Relaxed structures from a DFT study of these cases:
- a 2-atom Ru cluster on W(110)
- a single Ru adatom on W(110)
- a 3-atom Ru cluster on W(110)
- a 4-atom Ru cluster on W(110)
- a 5-atom Ru cluster on W(110)
- a 6-atom Ru cluster on W(110)

They can include metastable forms and reference structures, such as a clean host or a free molecule. Learned potentials proposed many of the starting structures, and made any amorphous part.

A slab (RuW96), relaxed in r2SCAN+rVV10 with the first 48 atoms held:
97
Lattice="10.9521 -7.7443 0 7.3014 10.3257 0 0 0 25.2" pbc="T T F"
W 7.301 -5.163 2
W 10.039 -5.163 2
W 3.651 -2.581 2
W 6.389 -2.581 2
W 9.127 -2.581 2
W 11.865 -2.581 2
W 0 0 2
W 2.738 0 2
W 5.476 0 2
W 8.214 0 2
W 10.952 0 2
W 13.69 0 2
W 1.825 2.581 2
W 4.563 2.581 2
W 7.301 2.581 2
W 10.039 2.581 2
W 12.778 2.581 2
W 15.516 2.581 2
W 3.651 5.163 2
W 6.389 5.163 2
W 9.127 5.163 2
W 11.865 5.163 2
W 5.476 7.744 2
W 8.214 7.744 2
W 9.127 -6.454 4.236
W 5.476 -3.872 4.236
W 8.214 -3.872 4.236
W 10.952 -3.872 4.236
W 1.825 -1.291 4.236
W 4.563 -1.291 4.236
W 7.301 -1.291 4.236
W 10.039 -1.291 4.236
W 12.778 -1.291 4.236
W 0.913 1.291 4.236
W 3.651 1.291 4.236
W 6.389 1.291 4.236
W 9.127 1.291 4.236
W 11.865 1.291 4.236
W 14.603 1.291 4.236
W 2.738 3.872 4.236
W 5.476 3.872 4.236
W 8.214 3.872 4.236
W 10.952 3.872 4.236
W 13.69 3.872 4.236
W 4.563 6.454 4.236
W 7.301 6.454 4.236
W 10.039 6.454 4.236
W 6.389 9.035 4.236
W 7.305 -5.159 6.482
W 10.044 -5.169 6.488
W 3.653 -2.577 6.482
W 6.389 -2.58 6.487
W 9.133 -2.586 6.484
W 11.872 -2.584 6.488
W 2.73 0.002 6.488
W 5.47 0.004 6.484
W 8.213 -0.001 6.487
W 10.95 -0.005 6.482
W 13.687 0.005 6.48
W 1.825 2.581 6.484
W 4.559 2.588 6.488
W 7.298 2.578 6.482
W 10.037 2.578 6.48
W 12.773 2.585 6.479
W 15.509 2.583 6.48
W 3.665 5.183 6.452
W 6.395 5.162 6.479
W 9.132 5.159 6.479
W 11.867 5.166 6.48
W 5.476 7.744 6.48
W 8.217 7.739 6.48
W 7.287 10.305 6.452
W 5.48 -3.867 8.645
W 8.232 -3.874 8.645
W 4.555 -1.275 8.645
W 7.301 -1.291 8.644
W 10.048 -1.307 8.645
W 12.784 -1.275 8.639
W 6.371 1.293 8.645
W 9.123 1.285 8.645
W 11.852 1.298 8.64
W 14.599 1.294 8.639
W 5.489 3.883 8.639
W 8.225 3.863 8.64
W 10.952 3.872 8.643
W 13.679 3.882 8.64
W 16.416 3.861 8.639
W 10.052 6.447 8.64
W 4.567 6.459 8.627
W 7.306 6.451 8.639
W 6.385 9.03 8.627
W 9.12 9.02 8.639
W 10.975 -3.888 8.711
W 0.886 1.254 8.682
W 3.628 1.307 8.711
W 2.764 3.909 8.682
Ru 1.827 2.58 10.445

A slab (RuW96), relaxed in RPBE with the first 48 atoms held:
97
Lattice="11.0765 -7.8323 0 7.3843 10.443 0 0 0 25.4863" pbc="T T F"
W 7.384 -5.222 2.023
W 10.153 -5.222 2.023
W 3.692 -2.61 2.023
W 6.462 -2.61 2.023
W 9.231 -2.61 2.023
W 12 -2.61 2.023
W 0 0 2.023
W 2.769 0 2.023
W 5.538 0 2.023
W 8.307 0 2.023
W 11.076 0 2.023
W 13.846 0 2.023
W 1.846 2.61 2.023
W 4.615 2.61 2.023
W 7.384 2.61 2.023
W 10.153 2.61 2.023
W 12.923 2.61 2.023
W 15.692 2.61 2.023
W 3.693 5.222 2.023
W 6.462 5.222 2.023
W 9.231 5.222 2.023
W 12 5.222 2.023
W 5.538 7.832 2.023
W 8.307 7.832 2.023
W 9.231 -6.527 4.284
W 5.538 -3.916 4.284
W 8.307 -3.916 4.284
W 11.076 -3.916 4.284
W 1.846 -1.306 4.284
W 4.615 -1.306 4.284
W 7.384 -1.306 4.284
W 10.153 -1.306 4.284
W 12.923 -1.306 4.284
W 0.923 1.306 4.284
W 3.692 1.306 4.284
W 6.462 1.306 4.284
W 9.231 1.306 4.284
W 12 1.306 4.284
W 14.769 1.306 4.284
W 2.769 3.916 4.284
W 5.538 3.916 4.284
W 8.307 3.916 4.284
W 11.076 3.916 4.284
W 13.846 3.916 4.284
W 4.615 6.527 4.284
W 7.384 6.527 4.284
W 10.153 6.527 4.284
W 6.462 9.138 4.284
W 3.707 5.243 6.523
W 7.369 10.422 6.523
W 7.388 -5.218 6.555
W 10.159 -5.228 6.562
W 3.694 -2.606 6.555
W 6.462 -2.609 6.56
W 9.237 -2.616 6.557
W 12.008 -2.614 6.562
W 2.761 0.003 6.562
W 5.531 0.005 6.557
W 8.306 -0.001 6.56
W 11.075 -0.005 6.555
W 13.842 0.006 6.552
W 1.846 2.611 6.561
W 4.61 2.618 6.562
W 7.38 2.607 6.555
W 10.151 2.608 6.552
W 12.918 2.614 6.552
W 15.685 2.612 6.552
W 6.468 5.22 6.552
W 9.235 5.218 6.551
W 12.002 5.225 6.552
W 5.538 7.832 6.553
W 8.311 7.827 6.552
W 5.541 -3.912 8.736
W 8.325 -3.919 8.736
W 4.607 -1.289 8.736
W 7.384 -1.305 8.735
W 10.162 -1.321 8.736
W 12.931 -1.288 8.729
W 6.443 1.308 8.736
W 9.227 1.301 8.736
W 11.988 1.313 8.731
W 14.764 1.309 8.731
W 5.552 3.929 8.729
W 8.319 3.908 8.731
W 11.076 3.916 8.734
W 13.834 3.925 8.731
W 16.601 3.903 8.729
W 4.619 6.533 8.717
W 7.389 6.524 8.73
W 10.165 6.519 8.731
W 6.457 9.132 8.717
W 9.223 9.121 8.729
W 11.098 -3.932 8.805
W 0.896 1.268 8.78
W 3.67 1.321 8.805
W 2.796 3.954 8.78
Ru 1.847 2.61 10.567

A slab (RuW96), relaxed in PBEsol with the first 48 atoms held:
97
Lattice="10.9275 -7.7269 0 7.285 10.3025 0 0 0 25.1433" pbc="T T F"
W 7.285 -5.151 1.995
W 10.017 -5.151 1.995
W 3.643 -2.575 1.995
W 6.375 -2.575 1.995
W 9.106 -2.575 1.995
W 11.838 -2.575 1.995
W 0 0 1.995
W 2.732 0 1.995
W 5.464 0 1.995
W 8.195 0 1.995
W 10.927 0 1.995
W 13.659 0 1.995
W 1.821 2.575 1.995
W 4.553 2.575 1.995
W 7.285 2.575 1.995
W 10.017 2.575 1.995
W 12.749 2.575 1.995
W 15.481 2.575 1.995
W 3.643 5.151 1.995
W 6.375 5.151 1.995
W 9.106 5.151 1.995
W 11.838 5.151 1.995
W 5.464 7.727 1.995
W 8.195 7.727 1.995
W 9.106 -6.439 4.227
W 5.464 -3.863 4.227
W 8.195 -3.863 4.227
W 10.927 -3.863 4.227
W 1.821 -1.288 4.227
W 4.553 -1.288 4.227
W 7.285 -1.288 4.227
W 10.017 -1.288 4.227
W 12.749 -1.288 4.227
W 0.911 1.288 4.227
W 3.643 1.288 4.227
W 6.375 1.288 4.227
W 9.106 1.288 4.227
W 11.838 1.288 4.227
W 14.57 1.288 4.227
W 2.732 3.863 4.227
W 5.464 3.863 4.227
W 8.195 3.863 4.227
W 10.927 3.863 4.227
W 13.659 3.863 4.227
W 4.553 6.439 4.227
W 7.285 6.44 4.227
W 10.017 6.44 4.227
W 6.375 9.015 4.227
W 3.657 5.171 6.433
W 7.271 10.283 6.433
W 10.021 -5.157 6.47
W 7.289 -5.148 6.463
W 3.644 -2.571 6.463
W 6.375 -2.574 6.468
W 9.112 -2.58 6.465
W 11.845 -2.578 6.47
W 2.725 0.002 6.47
W 5.458 0.004 6.465
W 8.195 -0.001 6.467
W 10.925 -0.005 6.463
W 13.656 0.005 6.46
W 1.821 2.576 6.469
W 4.549 2.582 6.47
W 7.281 2.572 6.463
W 10.015 2.572 6.46
W 12.745 2.579 6.459
W 15.475 2.577 6.46
W 9.11 5.148 6.459
W 6.38 5.15 6.46
W 11.84 5.154 6.46
W 5.464 7.727 6.461
W 8.199 7.721 6.46
W 5.466 -3.859 8.618
W 8.213 -3.866 8.619
W 4.545 -1.272 8.619
W 7.285 -1.288 8.616
W 10.025 -1.303 8.619
W 12.756 -1.269 8.613
W 6.357 1.29 8.619
W 9.103 1.284 8.618
W 11.827 1.296 8.613
W 14.565 1.291 8.613
W 5.479 3.876 8.613
W 8.207 3.856 8.613
W 10.927 3.863 8.615
W 13.648 3.871 8.613
W 16.376 3.851 8.613
W 4.558 6.446 8.601
W 7.29 6.436 8.613
W 10.028 6.431 8.613
W 6.37 9.008 8.601
W 9.099 8.996 8.613
W 10.952 -3.881 8.683
W 0.88 1.245 8.654
W 3.618 1.305 8.683
W 2.762 3.906 8.654
Ru 1.821 2.575 10.406

A slab (Ru2W96, net moment 0.6 μB), relaxed in r2SCAN+rVV10 with the first 48 atoms held:
98
Lattice="10.9521 -7.7443 0 7.3014 10.3257 0 0 0 25.2" pbc="T T F"
W 7.301 -5.163 2
W 10.039 -5.163 2
W 3.651 -2.581 2
W 6.389 -2.581 2
W 9.127 -2.581 2
W 11.865 -2.581 2
W 0 0 2
W 2.738 0 2
W 5.476 0 2
W 8.214 0 2
W 10.952 0 2
W 13.69 0 2
W 1.825 2.581 2
W 4.563 2.581 2
W 7.301 2.581 2
W 10.039 2.581 2
W 12.778 2.581 2
W 15.516 2.581 2
W 3.651 5.163 2
W 6.389 5.163 2
W 9.127 5.163 2
W 11.865 5.163 2
W 5.476 7.744 2
W 8.214 7.744 2
W 9.127 -6.454 4.236
W 5.476 -3.872 4.236
W 8.214 -3.872 4.236
W 10.952 -3.872 4.236
W 1.825 -1.291 4.236
W 4.563 -1.291 4.236
W 7.301 -1.291 4.236
W 10.039 -1.291 4.236
W 12.778 -1.291 4.236
W 0.913 1.291 4.236
W 3.651 1.291 4.236
W 6.389 1.291 4.236
W 9.127 1.291 4.236
W 11.865 1.291 4.236
W 14.603 1.291 4.236
W 2.738 3.872 4.236
W 5.476 3.872 4.236
W 8.214 3.872 4.236
W 10.952 3.872 4.236
W 13.69 3.872 4.236
W 4.563 6.454 4.236
W 7.301 6.454 4.236
W 10.039 6.454 4.236
W 6.389 9.035 4.236
W 10.049 2.605 6.449
W 14.594 5.139 6.448
W 10.954 -7.736 6.483
W 10.031 -5.154 6.494
W 12.77 -5.156 6.493
W 6.383 -2.605 6.458
W 9.126 -2.582 6.492
W 11.861 -2.571 6.484
W 2.739 0.005 6.486
W 5.479 -0.01 6.484
W 8.215 0.001 6.493
W 10.958 0.024 6.457
W 13.696 -0.003 6.479
W 4.571 2.574 6.493
W 7.31 2.573 6.494
W 12.784 2.579 6.474
W 15.523 2.572 6.477
W 3.649 5.158 6.486
W 6.386 5.154 6.482
W 9.119 5.172 6.477
W 11.858 5.165 6.474
W 5.479 7.739 6.478
W 8.211 7.75 6.478
W 10.946 7.747 6.479
W 13.678 -3.87 8.646
W 1.818 -1.279 8.642
W 4.559 -1.3 8.637
W 12.781 -1.282 8.637
W 3.662 1.289 8.647
W 11.883 1.303 8.618
W 14.618 1.283 8.642
W 8.213 3.886 8.644
W 10.948 3.879 8.619
W 13.694 3.865 8.619
W 16.429 3.858 8.644
W 4.571 6.442 8.642
W 12.759 6.441 8.617
W 7.292 6.459 8.64
W 10.024 6.462 8.642
W 6.398 9.03 8.64
W 11.86 -6.433 8.651
W 8.178 -3.921 8.68
W 10.93 -3.815 8.73
W 7.28 -1.335 8.704
W 10.061 -1.246 8.704
W 6.409 1.233 8.731
W 9.163 1.339 8.681
W 5.481 3.851 8.651
Ru 9.111 -2.65 10.478
Ru 8.219 0.08 10.479

A slab (Ru2W96), relaxed in RPBE with the first 48 atoms held:
98
Lattice="11.0765 -7.8323 0 7.3843 10.443 0 0 0 25.4863" pbc="T T F"
W 7.384 -5.222 2.023
W 10.153 -5.222 2.023
W 3.692 -2.61 2.023
W 6.462 -2.61 2.023
W 9.231 -2.61 2.023
W 12 -2.61 2.023
W 0 0 2.023
W 2.769 0 2.023
W 5.538 0 2.023
W 8.307 0 2.023
W 11.076 0 2.023
W 13.846 0 2.023
W 1.846 2.61 2.023
W 4.615 2.61 2.023
W 7.384 2.61 2.023
W 10.153 2.61 2.023
W 12.923 2.61 2.023
W 15.692 2.61 2.023
W 3.693 5.222 2.023
W 6.462 5.222 2.023
W 9.231 5.222 2.023
W 12 5.222 2.023
W 5.538 7.832 2.023
W 8.307 7.832 2.023
W 9.231 -6.527 4.284
W 5.538 -3.916 4.284
W 8.307 -3.916 4.284
W 11.076 -3.916 4.284
W 1.846 -1.306 4.284
W 4.615 -1.306 4.284
W 7.384 -1.306 4.284
W 10.153 -1.306 4.284
W 12.923 -1.306 4.284
W 0.923 1.306 4.284
W 3.692 1.306 4.284
W 6.462 1.306 4.284
W 9.231 1.306 4.284
W 12 1.306 4.284
W 14.769 1.306 4.284
W 2.769 3.916 4.284
W 5.538 3.916 4.284
W 8.307 3.916 4.284
W 11.076 3.916 4.284
W 13.846 3.916 4.284
W 4.615 6.527 4.284
W 7.384 6.527 4.284
W 10.153 6.527 4.284
W 6.462 9.138 4.284
W 6.456 -2.637 6.533
W 11.082 0.027 6.533
W 10.165 2.636 6.521
W 12.93 2.609 6.55
W 11.993 5.224 6.55
W 14.757 5.196 6.521
W 11.079 -7.823 6.556
W 10.144 -5.212 6.568
W 12.914 -5.213 6.567
W 3.687 -2.608 6.553
W 9.229 -2.61 6.57
W 11.994 -2.598 6.559
W 2.771 0.006 6.56
W 5.543 -0.012 6.559
W 8.309 -0.001 6.57
W 13.851 -0.003 6.553
W 4.624 2.603 6.567
W 7.394 2.601 6.568
W 15.699 2.601 6.55
W 3.69 5.216 6.56
W 6.459 5.213 6.555
W 9.223 5.232 6.55
W 5.541 7.826 6.551
W 8.304 7.839 6.551
W 11.995 -6.505 8.74
W 13.831 -3.913 8.738
W 1.838 -1.294 8.732
W 4.613 -1.317 8.73
W 12.925 -1.294 8.73
W 3.706 1.302 8.738
W 12.019 1.32 8.712
W 14.783 1.298 8.732
W 5.542 3.894 8.741
W 8.305 3.934 8.734
W 11.072 3.924 8.711
W 13.85 3.908 8.712
W 16.617 3.898 8.734
W 4.623 6.516 8.732
W 7.374 6.535 8.734
W 10.139 6.535 8.732
W 12.903 6.512 8.712
W 6.472 9.13 8.734
W 8.272 -3.971 8.78
W 11.056 -3.862 8.826
W 7.367 -1.353 8.81
W 10.171 -1.258 8.81
W 6.481 1.251 8.827
W 9.266 1.361 8.78
Ru 9.237 -2.708 10.594
Ru 8.293 0.104 10.595

A slab (Ru2W96), relaxed in PBEsol with the first 48 atoms held:
98
Lattice="10.9275 -7.7269 0 7.285 10.3025 0 0 0 25.1433" pbc="T T F"
W 7.285 -5.151 1.995
W 10.017 -5.151 1.995
W 3.643 -2.575 1.995
W 6.375 -2.575 1.995
W 9.106 -2.575 1.995
W 11.838 -2.575 1.995
W 0 0 1.995
W 2.732 0 1.995
W 5.464 0 1.995
W 8.195 0 1.995
W 10.927 0 1.995
W 13.659 0 1.995
W 1.821 2.575 1.995
W 4.553 2.575 1.995
W 7.285 2.575 1.995
W 10.017 2.575 1.995
W 12.749 2.575 1.995
W 15.481 2.575 1.995
W 3.643 5.151 1.995
W 6.375 5.151 1.995
W 9.106 5.151 1.995
W 11.838 5.151 1.995
W 5.464 7.727 1.995
W 8.195 7.727 1.995
W 9.106 -6.439 4.227
W 5.464 -3.863 4.227
W 8.195 -3.863 4.227
W 10.927 -3.863 4.227
W 1.821 -1.288 4.227
W 4.553 -1.288 4.227
W 7.285 -1.288 4.227
W 10.017 -1.288 4.227
W 12.749 -1.288 4.227
W 0.911 1.288 4.227
W 3.643 1.288 4.227
W 6.375 1.288 4.227
W 9.106 1.288 4.227
W 11.838 1.288 4.227
W 14.57 1.288 4.227
W 2.732 3.863 4.227
W 5.464 3.863 4.227
W 8.195 3.863 4.227
W 10.927 3.863 4.227
W 13.659 3.863 4.227
W 4.553 6.439 4.227
W 7.285 6.44 4.227
W 10.017 6.44 4.227
W 6.375 9.015 4.227
W 6.368 -2.601 6.442
W 10.934 0.025 6.441
W 10.027 2.6 6.431
W 14.56 5.127 6.432
W 10.93 -7.718 6.464
W 10.009 -5.142 6.476
W 12.74 -5.143 6.475
W 3.637 -2.572 6.462
W 9.105 -2.576 6.478
W 11.834 -2.564 6.469
W 2.734 0.006 6.468
W 5.468 -0.011 6.468
W 8.196 0.001 6.478
W 13.665 -0.003 6.462
W 4.562 2.568 6.475
W 7.293 2.567 6.476
W 12.756 2.574 6.459
W 15.488 2.566 6.459
W 3.64 5.145 6.468
W 6.372 5.142 6.464
W 9.098 5.161 6.459
W 11.831 5.153 6.459
W 5.466 7.721 6.459
W 8.193 7.733 6.459
W 11.834 -6.417 8.624
W 13.646 -3.861 8.621
W 1.813 -1.278 8.613
W 4.548 -1.297 8.615
W 12.754 -1.278 8.615
W 3.656 1.286 8.621
W 11.862 1.303 8.597
W 14.585 1.28 8.616
W 5.468 3.842 8.624
W 16.395 3.843 8.619
W 8.192 3.884 8.619
W 10.925 3.874 8.596
W 13.663 3.853 8.596
W 4.561 6.43 8.613
W 7.276 6.446 8.615
W 10.002 6.447 8.615
W 12.725 6.424 8.597
W 6.384 9.008 8.615
W 8.156 -3.93 8.655
W 10.901 -3.808 8.706
W 7.264 -1.348 8.681
W 10.037 -1.228 8.681
W 6.4 1.232 8.706
W 9.146 1.354 8.655
Ru 9.098 -2.646 10.431
Ru 8.197 0.078 10.431

A slab (Ru3W96), relaxed in r2SCAN+rVV10 with the first 48 atoms held:
99
Lattice="10.9521 -7.7443 0 7.3014 10.3257 0 0 0 25.2" pbc="T T F"
W 7.301 -5.163 2
W 10.039 -5.163 2
W 3.651 -2.581 2
W 6.389 -2.581 2
W 9.127 -2.581 2
W 11.865 -2.581 2
W 0 0 2
W 2.738 0 2
W 5.476 0 2
W 8.214 0 2
W 10.952 0 2
W 13.69 0 2
W 1.825 2.581 2
W 4.563 2.581 2
W 7.301 2.581 2
W 10.039 2.581 2
W 12.778 2.581 2
W 15.516 2.581 2
W 3.651 5.163 2
W 6.389 5.163 2
W 9.127 5.163 2
W 11.865 5.163 2
W 5.476 7.744 2
W 8.214 7.744 2
W 9.127 -6.454 4.236
W 5.476 -3.872 4.236
W 8.214 -3.872 4.236
W 10.952 -3.872 4.236
W 1.825 -1.291 4.236
W 4.563 -1.291 4.236
W 7.301 -1.291 4.236
W 10.039 -1.291 4.236
W 12.778 -1.291 4.236
W 0.913 1.291 4.236
W 3.651 1.291 4.236
W 6.389 1.291 4.236
W 9.127 1.291 4.236
W 11.865 1.291 4.236
W 14.603 1.291 4.236
W 2.738 3.872 4.236
W 5.476 3.872 4.236
W 8.214 3.872 4.236
W 10.952 3.872 4.236
W 13.69 3.872 4.236
W 4.563 6.454 4.236
W 7.301 6.454 4.236
W 10.039 6.454 4.236
W 6.389 9.035 4.236
W 10.946 -7.739 6.485
W 7.292 -5.151 6.494
W 10.033 -5.153 6.493
W 6.387 -2.578 6.495
W 9.122 -2.567 6.493
W 11.871 -2.591 6.493
W 2.733 -0.026 6.462
W 5.476 0 6.502
W 8.219 0.026 6.462
W 10.958 -0.005 6.485
W 13.694 -0.011 6.483
W 16.422 0.012 6.479
W 1.83 2.568 6.493
W 4.565 2.578 6.496
W 7.306 2.609 6.457
W 10.045 2.578 6.479
W 12.783 2.569 6.479
W 15.512 2.593 6.483
W 11.858 5.136 6.453
W 3.66 5.151 6.495
W 6.395 5.189 6.454
W 9.126 5.163 6.475
W 8.208 7.748 6.479
W 10.947 7.716 6.456
W 11.858 -6.458 8.641
W 10.047 -1.286 8.641
W 15.511 -1.28 8.646
W 9.134 1.305 8.624
W 11.878 1.277 8.639
W 14.603 1.291 8.646
W 17.328 1.305 8.639
W 8.224 3.888 8.619
W 10.965 3.863 8.625
W 13.694 3.862 8.646
W 10.028 6.438 8.619
W 7.288 6.463 8.626
W 9.119 9.021 8.624
W 9.114 -6.422 8.652
W 10.953 -3.872 8.656
W 8.206 -3.809 8.738
W 4.53 -1.344 8.708
W 12.791 -1.322 8.652
W 7.324 -1.241 8.72
W 3.628 1.242 8.72
W 6.42 1.344 8.709
W 2.749 3.81 8.738
W 5.504 3.906 8.693
W 12.75 6.421 8.692
Ru 6.466 -2.72 10.505
Ru 5.485 -0.014 10.474
Ru 4.502 2.703 10.505

A slab (Ru3W96, net moment 2.7 μB), relaxed in r2SCAN+rVV10 with the first 48 atoms held:
99
Lattice="10.9521 -7.7443 0 7.3014 10.3257 0 0 0 25.2" pbc="T T F"
W 7.301 -5.163 2
W 10.039 -5.163 2
W 3.651 -2.581 2
W 6.389 -2.581 2
W 9.127 -2.581 2
W 11.865 -2.581 2
W 0 0 2
W 2.738 0 2
W 5.476 0 2
W 8.214 0 2
W 10.952 0 2
W 13.69 0 2
W 1.825 2.581 2
W 4.563 2.581 2
W 7.301 2.581 2
W 10.039 2.581 2
W 12.778 2.581 2
W 15.516 2.581 2
W 3.651 5.163 2
W 6.389 5.163 2
W 9.127 5.163 2
W 11.865 5.163 2
W 5.476 7.744 2
W 8.214 7.744 2
W 9.127 -6.454 4.236
W 5.476 -3.872 4.236
W 8.214 -3.872 4.236
W 10.952 -3.872 4.236
W 1.825 -1.291 4.236
W 4.563 -1.291 4.236
W 7.301 -1.291 4.236
W 10.039 -1.291 4.236
W 12.778 -1.291 4.236
W 0.913 1.291 4.236
W 3.651 1.291 4.236
W 6.389 1.291 4.236
W 9.127 1.291 4.236
W 11.865 1.291 4.236
W 14.603 1.291 4.236
W 2.738 3.872 4.236
W 5.476 3.872 4.236
W 8.214 3.872 4.236
W 10.952 3.872 4.236
W 13.69 3.872 4.236
W 4.563 6.454 4.236
W 7.301 6.454 4.236
W 10.039 6.454 4.236
W 6.389 9.035 4.236
W 10.034 -5.164 6.483
W 12.771 -5.156 6.478
W 3.651 -2.579 6.494
W 6.384 -2.578 6.489
W 9.12 -2.586 6.481
W 11.859 -2.58 6.478
W 14.592 -2.578 6.478
W 0.012 0.002 6.487
W 2.758 0.019 6.456
W 5.495 0.015 6.456
W 8.225 -0.004 6.478
W 10.958 -0.001 6.478
W 13.697 0.005 6.481
W 4.56 2.588 6.478
W 7.305 2.575 6.478
W 10.046 2.575 6.478
W 12.783 2.583 6.483
W 15.525 2.577 6.492
W 6.369 5.148 6.456
W 9.107 5.144 6.456
W 11.853 5.161 6.487
W 14.593 5.167 6.492
W 5.481 7.741 6.489
W 8.213 7.742 6.494
W 9.13 -6.457 8.649
W 11.867 -6.443 8.639
W 10.938 -3.869 8.641
W 13.678 -3.859 8.641
W 7.319 -1.293 8.645
W 10.048 -1.298 8.64
W 12.769 -1.284 8.64
W 15.498 -1.289 8.645
W 3.653 1.326 8.622
W 6.401 1.291 8.625
W 9.139 1.278 8.641
W 11.879 1.288 8.641
W 8.212 3.836 8.623
W 5.464 3.872 8.625
W 10.95 3.862 8.64
W 13.687 3.877 8.648
W 8.198 -3.88 8.652
W 1.87 -1.246 8.709
W 4.612 -1.227 8.661
W 14.619 1.299 8.653
W 7.253 6.388 8.659
W 9.993 6.408 8.709
W 12.733 6.451 8.732
W 6.433 9.039 8.734
Ru 3.693 -2.584 10.495
Ru 8.153 7.756 10.495
Ru 9.574 7.791 12.408

A slab (Ru3W96, net moment 2.5 μB), relaxed in r2SCAN+rVV10 with the first 48 atoms held:
99
Lattice="10.9521 -7.7443 0 7.3014 10.3257 0 0 0 25.2" pbc="T T F"
W 7.301 -5.163 2
W 10.039 -5.163 2
W 3.651 -2.581 2
W 6.389 -2.581 2
W 9.127 -2.581 2
W 11.865 -2.581 2
W 0 0 2
W 2.738 0 2
W 5.476 0 2
W 8.214 0 2
W 10.952 0 2
W 13.69 0 2
W 1.825 2.581 2
W 4.563 2.581 2
W 7.301 2.581 2
W 10.039 2.581 2
W 12.778 2.581 2
W 15.516 2.581 2
W 3.651 5.163 2
W 6.389 5.163 2
W 9.127 5.163 2
W 11.865 5.163 2
W 5.476 7.744 2
W 8.214 7.744 2
W 9.127 -6.454 4.236
W 5.476 -3.872 4.236
W 8.214 -3.872 4.236
W 10.952 -3.872 4.236
W 1.825 -1.291 4.236
W 4.563 -1.291 4.236
W 7.301 -1.291 4.236
W 10.039 -1.291 4.236
W 12.778 -1.291 4.236
W 0.913 1.291 4.236
W 3.651 1.291 4.236
W 6.389 1.291 4.236
W 9.127 1.291 4.236
W 11.865 1.291 4.236
W 14.603 1.291 4.236
W 2.738 3.872 4.236
W 5.476 3.872 4.236
W 8.214 3.872 4.236
W 10.952 3.872 4.236
W 13.69 3.872 4.236
W 4.563 6.454 4.236
W 7.301 6.454 4.236
W 10.039 6.454 4.236
W 6.389 9.035 4.236
W 9.14 5.183 6.449
W 10.939 7.725 6.449
W 10.949 -7.737 6.478
W 7.31 -5.162 6.48
W 10.043 -5.156 6.484
W 6.39 -2.59 6.479
W 9.122 -2.569 6.489
W 11.865 -2.582 6.495
W 2.73 -0.001 6.477
W 5.467 -0.02 6.457
W 8.203 0.012 6.502
W 10.94 0.001 6.488
W 13.686 -0.006 6.484
W 16.419 -0.001 6.48
W 1.837 2.58 6.488
W 4.575 2.569 6.502
W 7.311 2.602 6.457
W 10.048 2.583 6.477
W 12.781 2.574 6.478
W 15.516 2.581 6.481
W 3.656 5.15 6.489
W 6.388 5.171 6.478
W 11.879 5.154 6.476
W 8.2 7.753 6.476
W 9.136 -6.442 8.641
W 8.22 -3.862 8.645
W 10.959 -3.867 8.646
W 4.48 -1.398 8.599
W 12.771 -1.296 8.646
W 0.921 1.292 8.641
W 11.856 1.289 8.641
W 14.594 1.279 8.641
W 17.32 1.302 8.645
W 10.997 3.876 8.641
W 13.711 3.86 8.645
W 8.297 3.98 8.6
W 4.558 6.443 8.644
W 12.792 6.421 8.644
W 7.287 6.487 8.644
W 10.039 6.454 8.605
W 9.081 9.031 8.641
W 7.273 -1.297 8.729
W 10.014 -1.267 8.654
W 3.664 1.235 8.707
W 6.389 1.29 8.714
W 9.114 1.345 8.708
W 2.764 3.848 8.654
W 5.506 3.878 8.728
Ru 5.481 -0.209 10.448
Ru 7.306 2.783 10.448
Ru 6.398 1.284 11.995

A slab (Ru3W96), relaxed in RPBE with the first 48 atoms held:
99
Lattice="11.0765 -7.8323 0 7.3843 10.443 0 0 0 25.4863" pbc="T T F"
W 7.384 -5.222 2.023
W 10.153 -5.222 2.023
W 3.692 -2.61 2.023
W 6.462 -2.61 2.023
W 9.231 -2.61 2.023
W 12 -2.61 2.023
W 0 0 2.023
W 2.769 0 2.023
W 5.538 0 2.023
W 8.307 0 2.023
W 11.076 0 2.023
W 13.846 0 2.023
W 1.846 2.61 2.023
W 4.615 2.61 2.023
W 7.384 2.61 2.023
W 10.153 2.61 2.023
W 12.923 2.61 2.023
W 15.692 2.61 2.023
W 3.693 5.222 2.023
W 6.462 5.222 2.023
W 9.231 5.222 2.023
W 12 5.222 2.023
W 5.538 7.832 2.023
W 8.307 7.832 2.023
W 9.231 -6.527 4.284
W 5.538 -3.916 4.284
W 8.307 -3.916 4.284
W 11.076 -3.916 4.284
W 1.846 -1.306 4.284
W 4.615 -1.306 4.284
W 7.384 -1.306 4.284
W 10.153 -1.306 4.284
W 12.923 -1.306 4.284
W 0.923 1.306 4.284
W 3.692 1.306 4.284
W 6.462 1.306 4.284
W 9.231 1.306 4.284
W 12 1.306 4.284
W 14.769 1.306 4.284
W 2.769 3.916 4.284
W 5.538 3.916 4.284
W 8.307 3.916 4.284
W 11.076 3.916 4.284
W 13.846 3.916 4.284
W 4.615 6.527 4.284
W 7.384 6.527 4.284
W 10.153 6.527 4.284
W 6.462 9.138 4.284
W 2.767 -0.028 6.534
W 8.31 0.028 6.534
W 7.388 2.64 6.528
W 6.469 5.248 6.523
W 9.23 5.221 6.546
W 11.992 5.195 6.523
W 11.072 7.803 6.528
W 11.071 -7.826 6.557
W 7.374 -5.209 6.567
W 10.147 -5.211 6.565
W 6.459 -2.607 6.573
W 9.225 -2.596 6.566
W 12.006 -2.622 6.565
W 5.538 0 6.58
W 11.082 -0.006 6.557
W 13.849 -0.011 6.555
W 16.609 0.012 6.551
W 1.852 2.596 6.565
W 4.618 2.607 6.573
W 10.159 2.607 6.55
W 12.929 2.599 6.551
W 15.689 2.622 6.555
W 3.702 5.209 6.567
W 8.302 7.836 6.55
W 9.215 -6.498 8.741
W 11.993 -6.534 8.729
W 11.077 -3.916 8.745
W 10.16 -1.298 8.73
W 12.938 -1.334 8.741
W 15.688 -1.292 8.735
W 9.238 1.321 8.713
W 12.013 1.293 8.729
W 14.769 1.305 8.736
W 17.524 1.318 8.729
W 8.317 3.934 8.708
W 11.089 3.906 8.714
W 13.849 3.903 8.735
W 7.372 6.537 8.714
W 10.143 6.509 8.708
W 9.223 9.122 8.713
W 8.299 -3.854 8.832
W 4.582 -1.36 8.809
W 7.407 -1.253 8.819
W 3.67 1.254 8.819
W 6.495 1.36 8.809
W 2.778 3.854 8.832
W 5.567 3.952 8.789
W 12.894 6.491 8.789
Ru 6.552 -2.759 10.624
Ru 5.539 -0.001 10.598
Ru 4.527 2.756 10.624
